Relaxed structures from a DFT study of an adlayer of atomic H on Ir(111)

They can include metastable forms and reference structures, such as a clean host or a free molecule. Learned potentials proposed many of the starting structures, and made any amorphous part.

A slab (H24Ir96), relaxed in rev-vdW-DF2 with the first 64 atoms held:
120
Lattice="10.9144 0 0 -5.4572 9.4522 0 0 0 25" pbc="T T F"
Ir 1.364 0.788 6
Ir 4.093 0.788 6
Ir 6.822 0.788 6
Ir 9.55 0.788 6
Ir 0 3.151 6
Ir 2.729 3.151 6
Ir 5.457 3.151 6
Ir 8.186 3.151 6
Ir -1.364 5.514 6
Ir 1.364 5.514 6
Ir 4.093 5.514 6
Ir 6.822 5.514 6
Ir -2.729 7.877 6
Ir 0 7.877 6
Ir 2.729 7.877 6
Ir 5.457 7.877 6
Ir 0 0 8.228
Ir 2.729 0 8.228
Ir 5.457 0 8.228
Ir 8.186 0 8.228
Ir -1.364 2.363 8.228
Ir 1.364 2.363 8.228
Ir 4.093 2.363 8.228
Ir 6.822 2.363 8.228
Ir -2.729 4.726 8.228
Ir 0 4.726 8.228
Ir 2.729 4.726 8.228
Ir 5.457 4.726 8.228
Ir -4.093 7.089 8.228
Ir -1.364 7.089 8.228
Ir 1.364 7.089 8.228
Ir 4.093 7.089 8.228
Ir 0 1.575 10.456
Ir 2.729 1.575 10.456
Ir 5.457 1.575 10.456
Ir 8.186 1.575 10.456
Ir -1.364 3.938 10.456
Ir 1.364 3.938 10.456
Ir 4.093 3.938 10.456
Ir 6.822 3.938 10.456
Ir -2.729 6.301 10.456
Ir 0 6.301 10.456
Ir 2.729 6.301 10.456
Ir 5.457 6.301 10.456
Ir -4.093 8.665 10.456
Ir -1.364 8.665 10.456
Ir 1.364 8.665 10.456
Ir 4.093 8.665 10.456
Ir 1.364 0.788 12.684
Ir 4.093 0.788 12.684
Ir 6.822 0.788 12.684
Ir 9.55 0.788 12.684
Ir 0 3.151 12.684
Ir 2.729 3.151 12.684
Ir 5.457 3.151 12.684
Ir 8.186 3.151 12.684
Ir -1.364 5.514 12.684
Ir 1.364 5.514 12.684
Ir 4.093 5.514 12.684
Ir 6.822 5.514 12.684
Ir -2.729 7.877 12.684
Ir 0 7.877 12.684
Ir 2.729 7.877 12.684
Ir 5.457 7.877 12.684
Ir 2.732 0 14.899
Ir -1.359 2.362 14.919
Ir 1.371 2.365 14.921
Ir 4.097 2.365 14.919
Ir 6.829 2.361 14.92
Ir -2.726 4.722 14.898
Ir 0.005 4.724 14.908
Ir 2.731 4.722 14.9
Ir 5.459 4.725 14.907
Ir -1.354 7.087 14.92
Ir 1.375 7.09 14.912
Ir 4.094 7.091 14.912
Ir 6.821 7.088 14.918
Ir 0.004 9.448 14.897
Ir 2.731 9.443 14.912
Ir 5.459 9.446 14.898
Ir 0.023 1.541 17.132
Ir 2.746 1.538 17.147
Ir 5.461 1.542 17.134
Ir 8.2 1.536 17.126
Ir -2.718 6.276 17.141
Ir 2.741 6.268 17.105
Ir -4.096 8.701 17.14
Ir -1.347 8.7 17.136
Ir -1.359 3.987 17.195
Ir 1.374 3.987 17.211
Ir 4.096 3.987 17.198
Ir 6.828 3.986 17.192
Ir -0.008 6.286 17.157
Ir 5.489 6.284 17.164
Ir 1.342 8.714 17.251
Ir 4.134 8.712 17.256
H -0.015 3.09 18.09
H 2.691 3.075 18.109
H 5.432 3.09 18.089
H 8.174 3.078 18.085
H -2.737 7.851 18.062
H 2.728 7.908 18.095
H 0.602 7.501 18.266
H 4.867 7.497 18.267
H 2.776 1.307 18.729
H 0.091 1.377 18.722
H 5.442 1.378 18.725
H 8.223 1.37 18.717
H -2.702 6.107 18.73
H -0.153 6.084 18.738
H 2.752 6.111 18.701
H 5.661 6.086 18.741
H -4.197 8.829 18.729
H -1.234 8.815 18.726
H -1.369 4.233 18.769
H 6.835 4.23 18.767
H 1.363 4.279 18.776
H 4.103 4.271 18.767
H 1.304 9.086 18.795
H 4.181 9.08 18.8

A slab (H24Ir96), relaxed in rev-vdW-DF2 with the first 64 atoms held:
120
Lattice="10.9144 0 0 -5.4572 9.4522 0 0 0 25" pbc="T T F"
Ir 1.364 0.788 6
Ir 4.093 0.788 6
Ir 6.822 0.788 6
Ir 9.55 0.788 6
Ir 0 3.151 6
Ir 2.729 3.151 6
Ir 5.457 3.151 6
Ir 8.186 3.151 6
Ir -1.364 5.514 6
Ir 1.364 5.514 6
Ir 4.093 5.514 6
Ir 6.822 5.514 6
Ir -2.729 7.877 6
Ir 0 7.877 6
Ir 2.729 7.877 6
Ir 5.457 7.877 6
Ir 0 0 8.228
Ir 2.729 0 8.228
Ir 5.457 0 8.228
Ir 8.186 0 8.228
Ir -1.364 2.363 8.228
Ir 1.364 2.363 8.228
Ir 4.093 2.363 8.228
Ir 6.822 2.363 8.228
Ir -2.729 4.726 8.228
Ir 0 4.726 8.228
Ir 2.729 4.726 8.228
Ir 5.457 4.726 8.228
Ir -4.093 7.089 8.228
Ir -1.364 7.089 8.228
Ir 1.364 7.089 8.228
Ir 4.093 7.089 8.228
Ir 0 1.575 10.456
Ir 2.729 1.575 10.456
Ir 5.457 1.575 10.456
Ir 8.186 1.575 10.456
Ir -1.364 3.938 10.456
Ir 1.364 3.938 10.456
Ir 4.093 3.938 10.456
Ir 6.822 3.938 10.456
Ir -2.729 6.301 10.456
Ir 0 6.301 10.456
Ir 2.729 6.301 10.456
Ir 5.457 6.301 10.456
Ir -4.093 8.665 10.456
Ir -1.364 8.665 10.456
Ir 1.364 8.665 10.456
Ir 4.093 8.665 10.456
Ir 1.364 0.788 12.684
Ir 4.093 0.788 12.684
Ir 6.822 0.788 12.684
Ir 9.55 0.788 12.684
Ir 0 3.151 12.684
Ir 2.729 3.151 12.684
Ir 5.457 3.151 12.684
Ir 8.186 3.151 12.684
Ir -1.364 5.514 12.684
Ir 1.364 5.514 12.684
Ir 4.093 5.514 12.684
Ir 6.822 5.514 12.684
Ir -2.729 7.877 12.684
Ir 0 7.877 12.684
Ir 2.729 7.877 12.684
Ir 5.457 7.877 12.684
Ir 0.004 -0.001 14.917
Ir 2.733 0 14.899
Ir -1.362 2.358 14.929
Ir 1.373 2.36 14.919
Ir 4.103 2.361 14.912
Ir 6.826 2.367 14.913
Ir -2.719 4.722 14.909
Ir 0.002 4.724 14.911
Ir 2.73 4.719 14.901
Ir 5.457 4.719 14.905
Ir -4.088 7.089 14.915
Ir -1.353 7.084 14.911
Ir 1.37 7.084 14.91
Ir 4.098 7.088 14.909
Ir 0.006 9.439 14.904
Ir 2.737 9.45 14.91
Ir 5.469 1.53 17.114
Ir 1.388 3.961 17.121
Ir -2.757 6.291 17.131
Ir 2.754 6.285 17.09
Ir 5.458 6.276 17.133
Ir -4.041 8.671 17.14
Ir -1.363 8.705 17.131
Ir 0.067 1.543 17.206
Ir 2.733 1.541 17.161
Ir 8.147 1.538 17.191
Ir -1.357 3.989 17.19
Ir 6.827 3.992 17.189
Ir 0.035 6.265 17.239
Ir 4.061 8.633 17.197
Ir 1.37 8.691 17.161
Ir 4.069 3.985 17.265
H 9.577 0.879 18.12
H -0.073 3.097 18.109
H 5.478 3.12 18.086
H 8.204 3.103 18.101
H -1.388 7.109 18.061
H 5.479 7.92 18.082
H 0.94 7.379 18.239
H 3.303 2.794 18.272
H 2.664 1.296 18.739
H 5.438 1.333 18.702
H 1.51 4.088 18.711
H 5.471 6.112 18.723
H -2.951 6.258 18.718
H 2.812 6.299 18.69
H -3.821 8.695 18.722
H -1.344 8.887 18.719
H 1.435 8.919 18.741
H 0.367 1.362 18.762
H 7.883 1.417 18.761
H -1.377 4.276 18.76
H 6.842 4.268 18.759
H 4.035 4.361 18.807
H 0.069 5.933 18.796
H 3.793 8.474 18.76

A slab (H24Ir96), relaxed in rev-vdW-DF2 with the first 64 atoms held:
120
Lattice="10.9144 0 0 -5.4572 9.4522 0 0 0 25" pbc="T T F"
Ir 1.364 0.788 6
Ir 4.093 0.788 6
Ir 6.822 0.788 6
Ir 9.55 0.788 6
Ir 0 3.151 6
Ir 2.729 3.151 6
Ir 5.457 3.151 6
Ir 8.186 3.151 6
Ir -1.364 5.514 6
Ir 1.364 5.514 6
Ir 4.093 5.514 6
Ir 6.822 5.514 6
Ir -2.729 7.877 6
Ir 0 7.877 6
Ir 2.729 7.877 6
Ir 5.457 7.877 6
Ir 0 0 8.228
Ir 2.729 0 8.228
Ir 5.457 0 8.228
Ir 8.186 0 8.228
Ir -1.364 2.363 8.228
Ir 1.364 2.363 8.228
Ir 4.093 2.363 8.228
Ir 6.822 2.363 8.228
Ir -2.729 4.726 8.228
Ir 0 4.726 8.228
Ir 2.729 4.726 8.228
Ir 5.457 4.726 8.228
Ir -4.093 7.089 8.228
Ir -1.364 7.089 8.228
Ir 1.364 7.089 8.228
Ir 4.093 7.089 8.228
Ir 0 1.575 10.456
Ir 2.729 1.575 10.456
Ir 5.457 1.575 10.456
Ir 8.186 1.575 10.456
Ir -1.364 3.938 10.456
Ir 1.364 3.938 10.456
Ir 4.093 3.938 10.456
Ir 6.822 3.938 10.456
Ir -2.729 6.301 10.456
Ir 0 6.301 10.456
Ir 2.729 6.301 10.456
Ir 5.457 6.301 10.456
Ir -4.093 8.664 10.456
Ir -1.364 8.664 10.456
Ir 1.364 8.664 10.456
Ir 4.093 8.664 10.456
Ir 1.364 0.788 12.684
Ir 4.093 0.788 12.684
Ir 6.822 0.788 12.684
Ir 9.55 0.788 12.684
Ir 0 3.151 12.684
Ir 2.729 3.151 12.684
Ir 5.457 3.151 12.684
Ir 8.186 3.151 12.684
Ir -1.364 5.514 12.684
Ir 1.364 5.514 12.684
Ir 4.093 5.514 12.684
Ir 6.822 5.514 12.684
Ir -2.729 7.877 12.684
Ir 0 7.877 12.684
Ir 2.729 7.877 12.684
Ir 5.457 7.877 12.684
Ir -1.359 2.365 14.919
Ir 1.37 2.365 14.919
Ir 4.099 2.365 14.919
Ir 6.827 2.365 14.919
Ir -2.727 4.723 14.9
Ir 0.002 4.723 14.9
Ir 2.73 4.723 14.9
Ir 5.459 4.723 14.9
Ir -4.087 7.091 14.919
Ir -1.359 7.091 14.919
Ir 1.37 7.091 14.919
Ir 4.099 7.091 14.919
Ir -5.456 9.449 14.9
Ir -2.727 9.449 14.9
Ir 0.002 9.449 14.9
Ir 2.73 9.449 14.9
Ir 0.013 1.545 17.133
Ir 2.742 1.545 17.133
Ir 5.471 1.545 17.134
Ir 8.199 1.545 17.134
Ir -2.715 6.271 17.134
Ir 0.013 6.271 17.134
Ir 2.742 6.271 17.133
Ir 5.471 6.271 17.133
Ir -1.358 3.99 17.202
Ir 1.371 3.99 17.201
Ir 4.099 3.99 17.202
Ir 6.828 3.99 17.202
Ir -4.087 8.716 17.202
Ir -1.358 8.716 17.202
Ir 1.37 8.716 17.202
Ir 4.099 8.716 17.202
H -0.02 3.085 18.095
H 2.708 3.085 18.095
H 5.436 3.085 18.095
H 8.165 3.085 18.095
H -2.75 7.811 18.095
H -0.02 7.811 18.095
H 2.708 7.811 18.095
H 5.437 7.812 18.095
H 0.037 1.369 18.723
H 2.765 1.369 18.723
H 5.494 1.369 18.724
H 8.222 1.369 18.723
H -2.692 6.095 18.723
H 0.037 6.095 18.724
H 2.765 6.095 18.723
H 5.494 6.095 18.723
H -1.358 4.258 18.772
H 1.37 4.258 18.771
H 4.099 4.259 18.772
H 6.828 4.258 18.772
H -4.087 8.984 18.772
H -1.358 8.985 18.772
H 1.37 8.985 18.772
H 4.099 8.985 18.772

A slab (H24Ir96), relaxed in rev-vdW-DF2 with the first 64 atoms held:
120
Lattice="10.9144 0 0 -5.4572 9.4522 0 0 0 25" pbc="T T F"
Ir 1.364 0.788 6
Ir 4.093 0.788 6
Ir 6.822 0.788 6
Ir 9.55 0.788 6
Ir 0 3.151 6
Ir 2.729 3.151 6
Ir 5.457 3.151 6
Ir 8.186 3.151 6
Ir -1.364 5.514 6
Ir 1.364 5.514 6
Ir 4.093 5.514 6
Ir 6.822 5.514 6
Ir -2.729 7.877 6
Ir 0 7.877 6
Ir 2.729 7.877 6
Ir 5.457 7.877 6
Ir 0 0 8.228
Ir 2.729 0 8.228
Ir 5.457 0 8.228
Ir 8.186 0 8.228
Ir -1.364 2.363 8.228
Ir 1.364 2.363 8.228
Ir 4.093 2.363 8.228
Ir 6.822 2.363 8.228
Ir -2.729 4.726 8.228
Ir 0 4.726 8.228
Ir 2.729 4.726 8.228
Ir 5.457 4.726 8.228
Ir -4.093 7.089 8.228
Ir -1.364 7.089 8.228
Ir 1.364 7.089 8.228
Ir 4.093 7.089 8.228
Ir 0 1.575 10.456
Ir 2.729 1.575 10.456
Ir 5.457 1.575 10.456
Ir 8.186 1.575 10.456
Ir -1.364 3.938 10.456
Ir 1.364 3.938 10.456
Ir 4.093 3.938 10.456
Ir 6.822 3.938 10.456
Ir -2.729 6.301 10.456
Ir 0 6.301 10.456
Ir 2.729 6.301 10.456
Ir 5.457 6.301 10.456
Ir -4.093 8.664 10.456
Ir -1.364 8.664 10.456
Ir 1.364 8.664 10.456
Ir 4.093 8.664 10.456
Ir 1.364 0.788 12.684
Ir 4.093 0.788 12.684
Ir 6.822 0.788 12.684
Ir 9.55 0.788 12.684
Ir 0 3.151 12.684
Ir 2.729 3.151 12.684
Ir 5.457 3.151 12.684
Ir 8.186 3.151 12.684
Ir -1.364 5.514 12.684
Ir 1.364 5.514 12.684
Ir 4.093 5.514 12.684
Ir 6.822 5.514 12.684
Ir -2.729 7.877 12.684
Ir 0 7.877 12.684
Ir 2.729 7.877 12.684
Ir 5.457 7.877 12.684
Ir -1.357 2.352 14.909
Ir 1.371 2.352 14.908
Ir 4.1 2.352 14.908
Ir 6.828 2.352 14.908
Ir -2.724 4.717 14.912
Ir 0.004 4.717 14.912
Ir 2.733 4.717 14.912
Ir 5.462 4.717 14.912
Ir -4.086 7.078 14.908
Ir -1.358 7.078 14.908
Ir 1.371 7.078 14.908
Ir 4.1 7.078 14.908
Ir -5.453 9.443 14.912
Ir -2.724 9.443 14.912
Ir 0.004 9.443 14.912
Ir 2.733 9.443 14.912
Ir 0.009 1.607 17.143
Ir 2.738 1.607 17.142
Ir 5.466 1.607 17.142
Ir 8.195 1.607 17.142
Ir -2.72 6.333 17.142
Ir 0.009 6.333 17.142
Ir 2.738 6.333 17.143
Ir 5.466 6.333 17.142
Ir -1.349 3.884 17.192
Ir 1.38 3.885 17.191
Ir 4.109 3.884 17.192
Ir 6.837 3.884 17.191
Ir -4.077 8.611 17.192
Ir -1.348 8.611 17.191
Ir 1.38 8.611 17.192
Ir 4.109 8.611 17.191
H 0.055 0.092 18.084
H 2.779 0.092 18.082
H 5.513 0.092 18.082
H 8.236 0.091 18.082
H -2.673 4.818 18.082
H 0.049 4.817 18.082
H 2.784 4.818 18.084
H 5.507 4.817 18.082
H 0.015 1.784 18.732
H 2.746 1.784 18.731
H 5.472 1.782 18.732
H 8.203 1.783 18.732
H -2.714 6.508 18.732
H 0.018 6.509 18.732
H 2.742 6.511 18.732
H 5.475 6.509 18.731
H -1.332 3.642 18.768
H 1.397 3.645 18.768
H 4.126 3.641 18.768
H 6.855 3.645 18.769
H -4.06 8.366 18.768
H -1.331 8.372 18.768
H 1.397 8.368 18.768
H 4.126 8.372 18.768

A slab (H24Ir96), relaxed in rev-vdW-DF2 with the first 64 atoms held:
120
Lattice="10.9144 0 0 -5.4572 9.4522 0 0 0 25" pbc="T T F"
Ir 1.364 0.788 6
Ir 4.093 0.788 6
Ir 6.822 0.788 6
Ir 9.55 0.788 6
Ir 0 3.151 6
Ir 2.729 3.151 6
Ir 5.457 3.151 6
Ir 8.186 3.151 6
Ir -1.364 5.514 6
Ir 1.364 5.514 6
Ir 4.093 5.514 6
Ir 6.822 5.514 6
Ir -2.729 7.877 6
Ir 0 7.877 6
Ir 2.729 7.877 6
Ir 5.457 7.877 6
Ir 0 0 8.228
Ir 2.729 0 8.228
Ir 5.457 0 8.228
Ir 8.186 0 8.228
Ir -1.364 2.363 8.228
Ir 1.364 2.363 8.228
Ir 4.093 2.363 8.228
Ir 6.822 2.363 8.228
Ir -2.729 4.726 8.228
Ir 0 4.726 8.228
Ir 2.729 4.726 8.228
Ir 5.457 4.726 8.228
Ir -4.093 7.089 8.228
Ir -1.364 7.089 8.228
Ir 1.364 7.089 8.228
Ir 4.093 7.089 8.228
Ir 0 1.575 10.456
Ir 2.729 1.575 10.456
Ir 5.457 1.575 10.456
Ir 8.186 1.575 10.456
Ir -1.364 3.938 10.456
Ir 1.364 3.938 10.456
Ir 4.093 3.938 10.456
Ir 6.822 3.938 10.456
Ir -2.729 6.301 10.456
Ir 0 6.301 10.456
Ir 2.729 6.301 10.456
Ir 5.457 6.301 10.456
Ir -4.093 8.664 10.456
Ir -1.364 8.664 10.456
Ir 1.364 8.664 10.456
Ir 4.093 8.664 10.456
Ir 1.364 0.788 12.684
Ir 4.093 0.788 12.684
Ir 6.822 0.788 12.684
Ir 9.55 0.788 12.684
Ir 0 3.151 12.684
Ir 2.729 3.151 12.684
Ir 5.457 3.151 12.684
Ir 8.186 3.151 12.684
Ir -1.364 5.514 12.684
Ir 1.364 5.514 12.684
Ir 4.093 5.514 12.684
Ir 6.822 5.514 12.684
Ir -2.729 7.877 12.684
Ir 0 7.877 12.684
Ir 2.729 7.877 12.684
Ir 5.457 7.877 12.684
Ir 2.728 -0.001 14.9
Ir -1.36 2.365 14.92
Ir 1.37 2.365 14.92
Ir 4.097 2.367 14.92
Ir 6.827 2.363 14.919
Ir -2.727 4.724 14.899
Ir 0.003 4.727 14.909
Ir 2.728 4.724 14.901
Ir 5.458 4.723 14.9
Ir -4.091 7.091 14.919
Ir -1.357 7.09 14.919
Ir 1.374 7.089 14.915
Ir 4.097 7.094 14.917
Ir 0.005 9.448 14.897
Ir 2.728 9.447 14.907
Ir -5.454 9.451 14.9
Ir 0.015 1.548 17.131
Ir 2.747 1.542 17.139
Ir 5.462 1.541 17.136
Ir 8.195 1.541 17.129
Ir -2.722 6.275 17.137
Ir 2.748 6.27 17.118
Ir 5.467 6.271 17.133
Ir -1.347 8.701 17.129
Ir -1.362 3.992 17.195
Ir 1.369 3.99 17.206
Ir 4.095 3.99 17.203
Ir 6.824 3.988 17.197
Ir -0.014 6.29 17.158
Ir -4.084 8.716 17.209
Ir 4.108 8.722 17.204
Ir 1.347 8.712 17.252
H -0.009 3.094 18.091
H 2.694 3.081 18.102
H 5.436 3.083 18.093
H 8.154 3.082 18.089
H -2.749 7.828 18.084
H 5.439 7.805 18.101
H 2.769 7.853 18.088
H 0.612 7.498 18.267
H 2.801 1.337 18.724
H 0.045 1.377 18.722
H 5.448 1.372 18.726
H 8.225 1.373 18.72
H -2.728 6.099 18.727
H -0.168 6.093 18.739
H 2.766 6.105 18.711
H 5.487 6.091 18.723
H -1.227 8.808 18.719
H -1.372 4.233 18.771
H 1.36 4.286 18.771
H 4.096 4.253 18.774
H 6.823 4.254 18.768
H -4.075 8.987 18.779
H 4.119 9.01 18.77
H 1.324 9.07 18.8

A slab (Ir96), relaxed in rev-vdW-DF2 with the first 64 atoms held:
96
Lattice="10.9144 0 0 -5.4572 9.4522 0 0 0 25" pbc="T T F"
Ir 1.364 0.788 6
Ir 4.093 0.788 6
Ir 6.822 0.788 6
Ir 9.55 0.788 6
Ir 0 3.151 6
Ir 2.729 3.151 6
Ir 5.457 3.151 6
Ir 8.186 3.151 6
Ir -1.364 5.514 6
Ir 1.364 5.514 6
Ir 4.093 5.514 6
Ir 6.822 5.514 6
Ir -2.729 7.877 6
Ir 0 7.877 6
Ir 2.729 7.877 6
Ir 5.457 7.877 6
Ir 0 0 8.228
Ir 2.729 0 8.228
Ir 5.457 0 8.228
Ir 8.186 0 8.228
Ir -1.364 2.363 8.228
Ir 1.364 2.363 8.228
Ir 4.093 2.363 8.228
Ir 6.822 2.363 8.228
Ir -2.729 4.726 8.228
Ir 0 4.726 8.228
Ir 2.729 4.726 8.228
Ir 5.457 4.726 8.228
Ir -4.093 7.089 8.228
Ir -1.364 7.089 8.228
Ir 1.364 7.089 8.228
Ir 4.093 7.089 8.228
Ir 0 1.575 10.456
Ir 2.729 1.575 10.456
Ir 5.457 1.575 10.456
Ir 8.186 1.575 10.456
Ir -1.364 3.938 10.456
Ir 1.364 3.938 10.456
Ir 4.093 3.938 10.456
Ir 6.822 3.938 10.456
Ir -2.729 6.301 10.456
Ir 0 6.301 10.456
Ir 2.729 6.301 10.456
Ir 5.457 6.301 10.456
Ir -4.093 8.665 10.456
Ir -1.364 8.665 10.456
Ir 1.364 8.665 10.456
Ir 4.093 8.665 10.456
Ir 1.364 0.788 12.684
Ir 4.093 0.788 12.684
Ir 6.822 0.788 12.684
Ir 9.55 0.788 12.684
Ir 0 3.151 12.684
Ir 2.729 3.151 12.684
Ir 5.457 3.151 12.684
Ir 8.186 3.151 12.684
Ir -1.364 5.514 12.684
Ir 1.364 5.514 12.684
Ir 4.093 5.514 12.684
Ir 6.822 5.514 12.684
Ir -2.729 7.877 12.684
Ir 0 7.877 12.684
Ir 2.729 7.877 12.684
Ir 5.457 7.877 12.684
Ir -1.361 2.361 14.903
Ir 1.368 2.361 14.903
Ir 4.097 2.361 14.902
Ir 6.825 2.361 14.902
Ir -2.725 4.724 14.903
Ir 0.004 4.724 14.902
Ir 2.733 4.724 14.903
Ir 5.461 4.724 14.902
Ir -4.089 7.087 14.902
Ir -1.36 7.087 14.903
Ir 1.368 7.087 14.903
Ir 4.097 7.087 14.903
Ir -5.453 9.45 14.903
Ir -2.725 9.45 14.902
Ir 2.732 9.45 14.902
Ir 0.004 9.45 14.902
Ir 0.012 1.568 17.084
Ir 2.741 1.568 17.084
Ir 5.47 1.568 17.084
Ir 8.199 1.568 17.084
Ir -1.352 3.931 17.084
Ir 1.377 3.931 17.084
Ir 4.106 3.931 17.084
Ir 6.833 3.931 17.084
Ir -2.716 6.294 17.084
Ir 0.013 6.295 17.084
Ir 2.741 6.294 17.084
Ir 5.47 6.294 17.084
Ir -4.08 8.657 17.084
Ir -1.353 8.658 17.084
Ir 1.377 8.657 17.084
Ir 4.105 8.658 17.084
